Relaxed structures from a DFT study of these cases:
- Ge on Ga's site with added H near the interface of amorphous Al2O3 on amorphous InGa3Zn2O8
- Ge on Ga's site near the interface of amorphous Al2O3 on amorphous InGa3Zn2O8

They can include metastable forms and reference structures, such as a clean host or a free molecule. Learned potentials proposed many of the starting structures, and made any amorphous part.

A periodic cell (Al52Ga29GeHIn10O158Zn20, charge +2), relaxed in r2SCAN:
271
Lattice="11 0 0 0 11 0 0 0 25.3497" pbc="T T T"
O 7.867 9.391 0.197
Ga 8.326 3.924 0.28
O 0.284 9.924 0.286
In 2.514 3.91 0.438
O 5.581 7.198 0.626
Zn 7.53 0.328 0.662
Zn 3.604 0.685 0.692
Ga 9.584 9.111 0.914
Ga 5.537 5.252 0.953
Ga 3.451 7.359 0.982
O 3.682 5.481 1.143
O 8.952 5.493 1.112
O 5.826 3.219 1.203
O 1.531 7.749 1.178
In 10.997 6.215 1.251
O 8.983 2.842 1.635
O 3.009 2.301 1.677
Zn 10.929 2.89 1.712
O 3.288 10.099 1.717
O 0.365 1.01 1.779
Zn 1.434 9.71 1.915
O 8.983 10.565 2.126
O 6.282 0.371 2.173
O 0.8 4.481 2.319
O 9.862 7.808 2.3
Ga 6.038 2.109 2.617
O 5.999 5.535 2.786
Zn 8.298 6.403 2.752
O 3.941 7.815 2.767
O 7.248 8.01 3.044
Ga 10.278 0.392 3.161
Zn 8.709 3.648 3.325
Ga 5.624 7.306 3.354
Ga 3.847 9.876 3.439
Ga 2.818 2.012 3.455
In 7.291 10.02 3.452
O 0.369 9.847 3.613
O 4.64 2.558 3.858
Zn 4.751 4.59 3.874
O 0.911 6.724 3.853
Ga 10.678 8.093 3.946
O 7.249 2.459 3.98
O 2.85 0.345 4.13
Ga 1.252 4.822 4.081
O 9.989 1.883 4.281
O 8.713 5.247 4.3
Zn 2.753 7.151 4.276
O 5.418 9.775 4.383
O 1.753 2.959 4.574
O 3.102 5.237 4.684
O 8.65 10.695 4.932
O 2.945 8.912 5.008
Ga 8.3 1.524 5.231
O 5.201 7.239 5.181
Zn 1.601 10.346 5.155
Ga 5.502 2.469 5.548
O 5.886 4.288 5.616
O 9.943 7.998 5.589
O 0.503 4.701 5.827
Zn 10.684 2.915 5.885
Ga 4.598 8.855 5.946
O 6.649 1.169 6.165
In 7.795 4.989 6.199
Zn 4.765 5.858 6.375
O 8.748 2.869 6.521
In 2.428 3.825 6.51
Zn 10.689 6.353 6.528
O 4.06 2.438 6.732
In 9.131 9.59 6.694
O 0.561 10.264 6.731
O 4.499 10.422 6.988
O 7.086 9.189 7.2
O 1.32 7.09 7.312
Ga 6.267 10.81 7.392
O 0.944 2.456 7.461
O 9.15 5.771 7.493
O 3.63 5.071 7.745
O 6.258 6.019 7.673
O 4.161 8.015 7.785
Ga 0.845 8.731 7.828
Zn 1.4 0.562 7.87
O 8.9 0.247 8.123
Ga 4.417 1.881 8.436
O 10.081 8.752 8.438
In 8.015 2.174 8.495
Zn 2.767 6.67 8.568
O 6.093 1.134 8.74
In 6.166 7.866 8.697
Ga 3.808 9.749 8.663
O 3.122 0.694 8.881
Ga 5.396 4.779 8.861
O 7.079 3.962 9.025
O 1.991 9.461 9.044
Ga 0.363 2.718 9.234
Zn 8.74 5.051 9.205
O 9.642 3.217 9.553
O 4.454 3.272 9.646
O 5.431 9.687 9.611
O 0.296 0.855 9.734
O 1.565 3.994 9.844
Ga 9.369 7.936 9.887
Ga 9.598 10.986 9.853
O 4.819 6.236 10.011
O 7.625 7.475 10.081
O 1.804 6.911 10.368
Zn 2.122 0.131 10.516
O 9.811 6.239 10.465
Zn 6.201 0.218 10.607
O 8.184 1.024 10.598
Ga 3.035 3.341 10.797
O 9.764 9.472 10.98
In 0.557 5.398 11.136
O 3.083 9.705 11.404
O 2.348 1.82 11.498
Ga 1.998 8.298 11.541
In 9.141 2.6 11.708
Ge 4.588 6.192 11.724
Zn 7.937 6.291 11.705
O 3.737 4.623 12.039
O 10.85 3.709 12.123
O 8.068 4.426 12.131
O 5.256 0.819 12.194
O 6.01 6.81 12.492
O 3.294 7.136 12.628
O 10.319 1.082 12.825
Ga 9.829 9.094 12.819
Ga 1.142 1.431 12.878
H 2.68 6.411 12.899
O 0.599 8.29 12.855
O 8.456 7.808 12.979
Zn 3.912 10.505 13.005
O 0.98 5.67 13.279
Ga 6.165 1.776 13.436
O 2.002 10.989 13.562
O 8.028 2.101 13.663
O 5.964 3.597 13.717
Ga 6.765 8.197 13.651
Zn 4.116 4.067 13.844
Al 7.792 4.065 13.835
Al 0.209 4.136 13.86
O 6.468 9.967 13.875
O 1.4 2.819 13.991
Al 0.809 7.137 14.236
O 9.691 9.995 14.415
Ga 9.435 0.926 14.572
O 9.544 4.161 14.594
O 3.522 9.308 14.723
O 7.467 5.593 14.789
O 4.209 5.771 15.049
O 5.506 1.319 15.171
O 10.389 7.254 15.224
O 5.815 7.594 15.194
Al 2.193 10.428 15.229
O 2.158 6.93 15.315
Al 3.856 7.652 15.267
Al 6.416 10.792 15.423
O 3.328 3.458 15.533
Al 8.868 6.4 15.629
Al 5.892 5.761 15.672
O 10.554 1.952 15.828
Al 1.506 2.546 15.773
O 0.868 4.353 15.785
Al 2.547 5.175 15.835
O 8.054 0.327 15.928
Al 10.009 8.962 15.9
O 2.333 1.009 16.017
O 0.748 9.599 15.986
O 8.357 8.128 16.075
Al 4.823 2.681 16.187
Al 9.816 3.568 16.366
O 5.85 4.111 16.506
O 5.761 9.72 16.642
Al 6.739 8.182 16.781
O 9.025 5.188 16.942
O 8.146 2.859 16.952
O 4.027 7.711 17.117
O 6.695 6.353 17.244
Al 7.368 4.407 17.395
O 2.926 10.201 17.425
Al 8.029 1.188 17.488
O 2.637 5.293 17.588
O 4.398 1.94 17.685
O 1.626 2.608 17.735
Al 4.377 9.351 17.656
Al 1.178 9.626 17.724
Al 2.749 1.054 17.864
O 10.272 9.134 18.084
O 10.419 3.503 18.17
Al 2.84 6.927 18.188
O 1.474 8.001 18.297
O 6.63 0.574 18.381
O 9.484 0.848 18.438
Al 1.267 4.345 18.353
O 1.012 0.229 18.529
Al 0.027 1.83 18.5
O 6.959 8.509 18.528
O 0.223 5.772 18.557
Al 9.575 5.074 18.943
Al 7.341 6.786 18.982
Al 10.818 7.463 18.988
O 7.609 4.755 19.115
O 9.084 6.864 19.118
Al 5.237 1.523 19.226
Al 9.6 10.305 19.327
O 4.71 9.344 19.419
O 3.442 0.897 19.632
Al 6.53 9.983 19.571
O 3.553 6.778 19.774
O 1.959 4.275 20.077
O 6.05 6.398 20.137
O 0.585 1.92 20.207
O 6.092 2.819 20.187
O 8.144 10.244 20.264
Al 1.138 0.178 20.439
O 5.687 0.368 20.619
Al 6.239 4.625 20.55
Al 4.979 7.778 20.586
O 2.223 9.749 20.573
O 9.923 4.72 20.662
O 0.275 7.488 20.707
O 10.608 10.318 20.738
Al 3.893 10.494 20.715
Al 3.046 5.481 20.85
Al 1.397 3.033 21.245
O 6.36 8.804 21.222
O 4.467 4.555 21.368
Al 1.815 8.187 21.533
Al 6.699 1.686 21.57
Al 0.166 5.825 21.567
O 3.74 8.288 21.825
Al 7.726 9.668 21.9
O 8.377 2.375 21.952
O 7.295 4.876 22.03
O 1.933 6.289 21.951
Al 8.972 4.23 22.094
O 1.109 0.455 22.241
O 2.778 2.464 22.249
O 0.525 3.998 22.404
O 3.977 10.954 22.516
Al 10.733 10.238 22.574
Al 4.232 3.376 22.67
O 9.196 9.094 22.713
O 7.092 0.143 22.761
O 9.871 5.987 22.809
O 5.716 2.443 22.865
O 0.92 8.88 23.029
Al 2.556 0.855 23.06
O 5.106 6.437 23.255
Al 6.66 5.783 23.419
Al 9.346 7.489 23.533
Al 4.286 7.929 23.453
Al 5.452 10.844 23.53
Al 8.791 1.763 23.576
O 10.088 0.575 23.896
O 9.345 3.617 23.93
O 7.654 7.155 23.968
O 5.514 9.141 24.027
Al 0.115 3.999 24.084
O 4.115 3.5 24.43
O 2.971 8.039 24.608
O 2.161 0.577 24.712
Al 5.765 2.601 24.774
O 6.703 4.626 24.814
Al 1.138 8.426 24.778
O 5.199 0.863 24.941
O 7.593 1.964 24.88
O 0.975 5.209 24.997
O 10.355 7.731 24.97
Al 6.665 8.219 25.031
O 0.595 2.638 25.109
Al 0.468 0.779 25.266

A periodic cell (Al52Ga29GeHIn10O158Zn20, charge +2), relaxed in r2SCAN:
271
Lattice="11 0 0 0 11 0 0 0 25.3497" pbc="T T T"
Ga 8.362 3.877 0.21
O 7.846 9.376 0.223
O 0.276 9.9 0.278
In 2.526 3.902 0.414
Zn 7.508 0.324 0.705
Zn 3.602 0.683 0.684
O 5.612 7.189 0.727
Ga 9.573 9.098 0.905
Ga 5.548 5.235 0.968
Ga 3.438 7.333 1.006
O 8.929 5.443 1.149
O 5.789 3.205 1.214
O 3.686 5.461 1.174
In 10.963 6.19 1.233
O 1.512 7.719 1.199
O 9.001 2.799 1.59
O 0.371 0.992 1.746
O 2.99 2.303 1.685
Zn 10.949 2.877 1.666
O 3.28 10.116 1.744
Zn 1.433 9.692 1.891
O 8.958 10.553 2.131
O 6.253 0.387 2.212
O 0.751 4.482 2.345
O 9.841 7.798 2.307
Ga 6.019 2.132 2.644
Zn 8.275 6.423 2.723
O 5.988 5.519 2.826
O 3.916 7.817 2.794
Ga 10.273 0.394 3.11
Zn 8.709 3.702 3.212
O 7.239 7.996 3.154
Ga 5.599 7.293 3.366
Ga 2.793 2.03 3.461
Ga 3.831 9.893 3.461
In 7.258 10.017 3.459
O 0.346 9.84 3.582
O 4.617 2.587 3.893
Zn 4.707 4.618 3.894
O 0.905 6.736 3.912
Ga 10.662 8.091 3.944
O 7.261 2.537 3.956
Ga 1.215 4.838 4.093
O 2.85 0.373 4.16
O 9.991 1.848 4.261
O 8.764 5.256 4.258
Zn 2.752 7.158 4.309
O 5.389 9.787 4.422
O 1.722 2.965 4.596
O 3.067 5.233 4.729
O 8.577 10.718 4.941
O 2.904 8.93 5.043
Zn 1.55 10.362 5.097
Ga 8.287 1.564 5.184
O 5.13 7.242 5.208
Ga 5.452 2.525 5.586
O 9.988 8.041 5.629
O 5.879 4.333 5.658
Zn 10.741 2.868 5.797
O 0.48 4.706 5.852
Ga 4.558 8.872 5.974
O 6.625 1.234 6.14
In 7.836 4.948 6.111
O 8.762 2.889 6.49
In 2.419 3.903 6.534
Zn 4.795 5.887 6.464
Zn 10.665 6.347 6.538
In 9.082 9.626 6.671
O 0.498 10.331 6.667
O 4.041 2.506 6.801
O 4.469 10.451 7.013
O 7.041 9.23 7.205
Ga 6.24 10.869 7.334
O 0.952 2.445 7.418
O 1.242 7.072 7.449
O 9.074 5.817 7.457
Zn 1.536 0.58 7.71
Ga 0.781 8.774 7.725
O 3.614 5.114 7.827
O 6.225 6.056 7.801
O 4.142 8.05 7.846
O 8.836 0.288 8.085
Ga 4.418 1.953 8.507
In 7.992 2.217 8.454
O 10.05 8.883 8.462
O 6.081 1.165 8.72
Zn 2.755 6.731 8.659
In 6.166 7.925 8.728
Ga 3.806 9.794 8.702
O 3.108 0.776 8.921
O 1.955 9.579 8.853
Ga 5.365 4.836 8.974
Ga 0.298 2.709 9.143
O 7.029 3.961 9.092
Zn 8.658 5.093 9.166
O 9.608 3.256 9.512
O 0.201 0.9 9.741
O 5.409 9.704 9.683
O 4.438 3.316 9.78
O 1.522 3.945 9.825
Ga 9.561 10.947 9.786
Ga 9.392 7.974 9.894
O 7.646 7.521 10.094
O 4.763 6.263 10.161
Zn 1.848 0.04 10.346
O 9.833 6.253 10.376
Zn 6.293 0.223 10.559
O 8.186 1.008 10.579
O 1.931 6.878 10.552
Ga 2.937 3.274 10.796
O 9.811 9.488 10.995
In 0.511 5.377 11.096
O 2.944 9.761 11.262
O 2.425 1.699 11.542
In 9.161 2.574 11.67
Zn 7.961 6.305 11.695
Ga 2.103 8.256 11.77
Ge 4.562 6.477 11.858
O 5.317 0.952 12.082
O 10.937 3.587 12.085
O 8.205 4.451 12.112
O 3.433 4.755 12.178
Zn 3.694 0.06 12.51
O 6.122 6.81 12.513
H 2.598 5.138 12.586
O 10.299 1.014 12.812
Ga 1.084 1.408 12.843
Ga 9.873 9.113 12.839
O 3.516 7.458 12.879
O 0.623 8.262 12.938
O 8.536 7.803 12.97
O 0.968 5.578 13.222
Ga 6.228 1.795 13.399
O 6.02 3.627 13.542
O 2.005 10.938 13.506
O 8.066 2.108 13.637
Ga 6.861 8.236 13.656
Al 7.86 4.079 13.801
O 6.633 10.025 13.807
Zn 4.229 4.019 13.884
Al 0.23 4.05 13.855
O 1.436 2.74 13.991
Al 0.79 7.02 14.228
O 9.75 9.984 14.447
Ga 9.465 0.908 14.591
O 9.581 4.095 14.573
O 7.506 5.581 14.771
O 4.259 5.695 14.984
Al 3.827 7.513 14.969
O 5.565 1.348 15.129
O 5.823 7.599 15.116
O 3.502 9.305 15.112
Al 2.105 10.434 15.176
O 2.165 6.825 15.25
O 10.406 7.218 15.26
Al 6.523 10.829 15.352
O 3.357 3.41 15.533
Al 5.924 5.775 15.654
Al 8.859 6.415 15.666
O 10.59 1.926 15.822
Al 1.53 2.497 15.795
O 0.9 4.306 15.752
Al 2.574 5.125 15.846
O 8.119 0.353 15.925
Al 10.038 8.94 15.944
O 2.355 0.947 16.028
O 0.762 9.604 16.023
O 8.35 8.143 16.05
Al 4.853 2.656 16.207
Al 9.842 3.548 16.369
O 5.882 4.098 16.459
O 5.84 9.762 16.548
Al 6.719 8.188 16.779
Al 4.174 9.355 16.81
O 8.166 2.85 16.943
O 9.051 5.164 16.922
O 4.09 7.617 16.977
O 6.735 6.35 17.203
Al 7.392 4.401 17.38
Al 8.056 1.193 17.499
O 2.665 5.285 17.586
O 2.962 10.193 17.625
O 4.402 1.918 17.686
O 1.647 2.582 17.738
Al 1.219 9.611 17.773
Al 2.768 1.02 17.924
O 10.29 9.109 18.076
O 10.427 3.467 18.166
Al 2.941 6.951 18.153
O 1.498 7.946 18.235
O 6.633 0.594 18.346
Al 1.316 4.326 18.378
O 9.484 0.819 18.465
Al 0.03 1.808 18.534
O 6.994 8.514 18.497
O 1.009 0.222 18.557
O 0.238 5.717 18.577
Al 9.583 5.042 18.962
Al 7.366 6.802 18.971
Al 10.859 7.42 18.965
O 7.623 4.759 19.095
O 9.112 6.844 19.087
Al 5.234 1.525 19.235
Al 9.578 10.252 19.332
Al 6.486 10.02 19.448
O 4.794 9.334 19.573
O 3.475 0.92 19.679
O 3.571 6.772 19.764
O 6.067 2.877 20.144
O 2.006 4.238 20.079
O 6.063 6.417 20.108
O 0.592 1.906 20.235
O 8.096 10.136 20.23
Al 1.116 0.155 20.467
Al 6.236 4.67 20.546
O 5.788 0.422 20.634
Al 5.002 7.823 20.602
O 2.205 9.727 20.575
O 9.905 4.682 20.679
O 0.292 7.479 20.681
Al 3.889 10.445 20.677
Al 3.056 5.49 20.842
O 10.573 10.313 20.751
Al 1.418 3.023 21.259
O 4.477 4.583 21.398
Al 6.675 1.774 21.502
Al 1.827 8.15 21.534
O 6.366 8.659 21.479
Al 0.157 5.814 21.559
O 1.917 6.256 21.939
O 3.707 8.208 21.862
Al 7.73 9.6 21.886
O 8.352 2.341 21.961
O 7.285 4.867 22.036
Al 8.963 4.192 22.135
O 1.114 0.409 22.263
O 2.791 2.435 22.259
O 0.541 3.993 22.402
O 4.011 10.916 22.49
Al 10.735 10.183 22.58
Al 4.231 3.375 22.67
O 9.204 9.061 22.713
O 7.204 0.123 22.841
O 9.88 6.018 22.78
O 5.716 2.434 22.854
Al 2.583 0.812 23.048
O 0.921 8.833 23.035
Al 6.661 5.761 23.443
O 5.093 6.399 23.412
Al 8.561 1.395 23.473
Al 9.335 7.47 23.54
Al 4.286 7.91 23.477
Al 5.472 10.812 23.528
O 10.05 0.487 23.872
O 9.337 3.726 23.929
O 7.66 7.117 24.025
Al 0.1 3.974 24.071
O 5.48 9.135 24.104
O 4.116 3.485 24.43
O 2.967 8.018 24.643
O 2.168 0.545 24.704
Al 5.767 2.6 24.776
O 6.696 4.578 24.825
Al 1.135 8.392 24.782
O 5.197 0.855 24.926
O 7.588 1.929 24.873
O 0.97 5.174 25.008
O 10.342 7.706 24.986
O 0.591 2.604 25.078
Al 6.651 8.19 25.053
Al 0.457 0.755 25.223

A periodic cell (Al52Ga29GeHIn10O158Zn20, charge +2), relaxed in HSE06:
271
Lattice="11 0 0 0 11 0 0 0 25.3497" pbc="T T T"
Ga 8.349 3.913 0.215
O 7.825 9.359 0.206
O 0.254 9.902 0.256
In 2.519 3.891 0.404
Zn 7.475 0.302 0.647
Zn 3.581 0.674 0.649
O 5.576 7.206 0.691
Ga 5.522 5.247 0.949
Ga 9.554 9.078 0.894
Ga 3.423 7.334 0.976
O 3.666 5.466 1.127
O 5.774 3.197 1.196
O 8.924 5.469 1.154
In 10.956 6.177 1.215
O 1.493 7.712 1.169
O 8.972 2.847 1.604
O 0.341 0.985 1.723
O 2.971 2.292 1.67
Zn 10.92 2.876 1.656
O 3.258 10.113 1.725
Zn 1.411 9.691 1.86
O 8.951 10.527 2.1
O 6.251 0.365 2.173
O 9.848 7.78 2.305
O 0.729 4.479 2.355
Ga 6.021 2.106 2.608
O 5.954 5.517 2.797
Zn 8.283 6.407 2.766
O 3.904 7.807 2.77
Ga 10.258 0.364 3.082
O 7.223 7.981 3.132
Zn 8.655 3.695 3.256
Ga 5.585 7.284 3.349
Ga 2.804 1.994 3.445
Ga 3.81 9.867 3.433
In 7.248 9.997 3.406
O 0.335 9.812 3.568
O 4.628 2.535 3.871
O 7.249 2.466 3.943
Zn 4.75 4.568 3.915
O 0.924 6.702 3.933
Ga 10.686 8.052 3.931
O 2.831 0.336 4.145
Ga 1.25 4.798 4.095
O 9.99 1.793 4.252
O 8.687 5.236 4.33
Zn 2.775 7.116 4.295
O 5.38 9.742 4.362
O 1.75 2.939 4.576
O 3.095 5.194 4.743
O 8.565 10.666 4.888
O 2.908 8.896 5.032
Zn 1.536 10.303 5.083
Ga 8.29 1.511 5.171
O 5.112 7.204 5.195
Ga 5.465 2.451 5.564
O 10.002 7.972 5.618
O 5.888 4.256 5.652
Zn 10.766 2.808 5.772
O 0.522 4.644 5.856
Ga 4.574 8.845 5.916
O 6.634 1.16 6.129
In 7.821 4.915 6.223
O 8.774 2.836 6.47
Zn 4.783 5.823 6.454
Zn 10.684 6.269 6.534
In 2.442 3.834 6.556
In 9.112 9.564 6.59
O 0.483 10.236 6.665
O 4.055 2.433 6.782
O 4.542 10.337 7.021
O 7.1 9.136 7.149
Ga 6.309 10.783 7.346
O 0.973 2.326 7.362
O 9.151 5.728 7.542
O 1.2 7.023 7.506
Zn 1.585 0.474 7.713
O 6.3 5.96 7.701
Ga 0.762 8.72 7.759
O 3.645 5.068 7.857
O 4.179 7.945 7.899
O 8.825 0.2 7.952
In 8.03 2.112 8.399
Ga 4.456 1.857 8.479
In 6.228 7.833 8.595
O 10.015 8.873 8.57
O 6.128 1.088 8.705
Zn 2.749 6.687 8.668
Ga 3.87 9.697 8.727
O 1.999 9.521 8.804
O 3.181 0.655 8.907
O 7.162 3.879 9.019
Ga 5.484 4.708 8.973
Ga 0.324 2.564 9.094
Zn 8.901 4.934 9.245
O 9.628 3.063 9.533
O 0.202 0.743 9.644
O 5.541 9.605 9.606
Ga 9.61 10.719 9.608
O 4.473 3.207 9.727
O 1.536 3.75 9.753
Ga 9.557 7.848 10.047
O 7.734 7.357 10.092
Zn 1.866 10.918 10.328
O 5.43 5.941 10.351
O 8.267 0.755 10.495
O 10.1 6.169 10.529
Zn 6.326 0.138 10.577
O 2.001 6.907 10.552
Ga 2.982 3.135 10.804
O 9.907 9.418 11.045
In 0.972 5.211 11.21
O 3.023 9.684 11.242
Ge 6.772 6.429 11.323
O 2.304 1.545 11.476
In 9.255 2.231 11.619
Ga 2.308 8.15 11.872
O 5.256 0.995 11.997
O 10.671 3.66 12.097
O 2.833 4.426 12.071
O 7.842 5.218 12.082
O 6.079 7.542 12.421
Zn 3.69 0.014 12.478
Zn 9.486 6.219 12.474
H 4.521 7.578 12.664
Ga 1.125 1.357 12.898
Ga 10.073 9.281 12.915
O 10.296 0.896 12.966
O 0.75 8.325 13.034
O 7.818 2.501 13.074
O 3.621 7.556 13.089
O 8.773 7.925 13.097
Ga 6.026 2.069 13.232
O 0.233 5.749 13.3
Zn 4.093 4.694 13.401
O 5.831 3.904 13.53
O 2.038 10.919 13.554
Al 7.683 4.246 13.69
Ga 7.034 8.403 13.741
O 6.794 10.18 13.802
Al 0.021 4.035 13.883
O 1.22 2.734 14.005
Al 0.675 7.102 14.351
O 9.372 3.961 14.565
O 9.857 9.984 14.611
Ga 9.674 0.819 14.826
O 7.53 5.727 14.76
O 5.567 1.528 14.997
O 4.265 5.786 15.026
Al 3.805 7.584 14.96
O 5.87 7.706 15.138
O 2.136 6.8 15.175
O 3.524 9.373 15.165
Al 2.143 10.477 15.241
Al 6.518 0.012 15.287
O 3.248 3.504 15.495
O 10.386 7.268 15.5
Al 5.932 5.876 15.639
O 0.782 4.357 15.717
Al 1.557 2.604 15.787
Al 2.552 5.149 15.817
Al 8.756 6.554 15.848
O 8.111 0.553 15.877
O 2.346 1.032 16.018
O 10.609 1.95 15.982
Al 4.789 2.819 16.085
O 8.333 8.304 16.099
Al 10.088 8.969 16.122
O 0.823 9.637 16.097
Al 9.802 3.597 16.393
O 5.885 4.204 16.433
O 5.851 9.913 16.497
Al 6.692 8.321 16.767
Al 4.21 9.435 16.831
O 9.033 5.197 16.946
O 8.149 2.918 17.036
O 4.088 7.691 16.99
O 6.814 6.443 17.168
Al 7.362 4.455 17.397
Al 8.037 1.262 17.529
O 4.445 2.014 17.591
O 2.606 5.352 17.558
O 2.994 10.299 17.618
O 1.654 2.658 17.739
Al 1.295 9.683 17.825
Al 2.805 1.133 17.88
Al 2.929 6.997 18.138
O 10.281 9.16 18.079
O 10.435 3.537 18.182
O 1.504 8.011 18.273
O 6.635 0.635 18.358
O 9.486 0.862 18.444
Al 1.282 4.386 18.379
Al 0.039 1.863 18.486
O 6.932 8.579 18.499
O 1.005 0.279 18.562
O 0.22 5.786 18.593
Al 9.565 5.108 18.954
Al 7.346 6.873 18.964
Al 10.853 7.479 18.976
O 7.588 4.853 19.101
O 9.096 6.919 19.059
Al 5.252 1.6 19.169
Al 9.577 10.318 19.325
O 4.741 9.408 19.539
Al 6.462 10.052 19.516
O 3.509 1.027 19.615
O 3.565 6.806 19.743
O 6.066 2.946 20.116
O 1.984 4.297 20.076
O 6.049 6.492 20.115
O 0.575 1.96 20.212
O 8.104 10.208 20.221
Al 1.08 0.219 20.461
Al 6.223 4.737 20.539
O 5.769 0.497 20.621
Al 4.961 7.893 20.561
O 2.201 9.813 20.563
Al 3.879 10.557 20.627
O 9.879 4.745 20.669
O 0.272 7.541 20.688
O 10.563 10.347 20.745
Al 3.043 5.539 20.835
Al 1.396 3.073 21.241
O 4.459 4.624 21.391
O 6.341 8.801 21.365
Al 6.66 1.848 21.47
Al 0.14 5.861 21.544
Al 1.813 8.209 21.521
O 3.684 8.234 21.842
O 1.895 6.302 21.922
Al 7.734 9.661 21.867
O 8.336 2.386 21.954
O 7.27 4.903 22.031
Al 8.959 4.25 22.135
O 2.765 2.478 22.244
O 1.079 0.464 22.253
O 0.503 4.023 22.389
O 3.987 10.97 22.453
Al 10.719 10.218 22.572
Al 4.215 3.403 22.652
O 9.188 9.087 22.695
O 7.197 0.152 22.831
O 5.702 2.469 22.836
O 9.859 6.051 22.763
Al 2.557 0.85 23.027
O 0.909 8.877 23.024
Al 6.64 5.778 23.439
O 5.087 6.44 23.388
Al 8.537 1.427 23.454
Al 9.313 7.499 23.523
Al 4.258 7.935 23.455
Al 5.455 10.843 23.474
O 10.022 0.507 23.855
O 9.318 3.766 23.931
O 7.638 7.142 23.99
O 5.467 9.16 24.049
Al 0.084 3.974 24.061
O 4.101 3.491 24.413
O 2.947 8.039 24.625
O 2.143 0.558 24.676
Al 5.752 2.605 24.759
O 6.68 4.61 24.83
Al 1.113 8.406 24.764
O 5.181 0.862 24.89
O 7.573 1.944 24.86
O 0.962 5.153 25.011
O 10.324 7.715 24.967
Al 6.616 8.201 25.016
O 0.562 2.603 25.066
Al 0.433 0.76 25.203
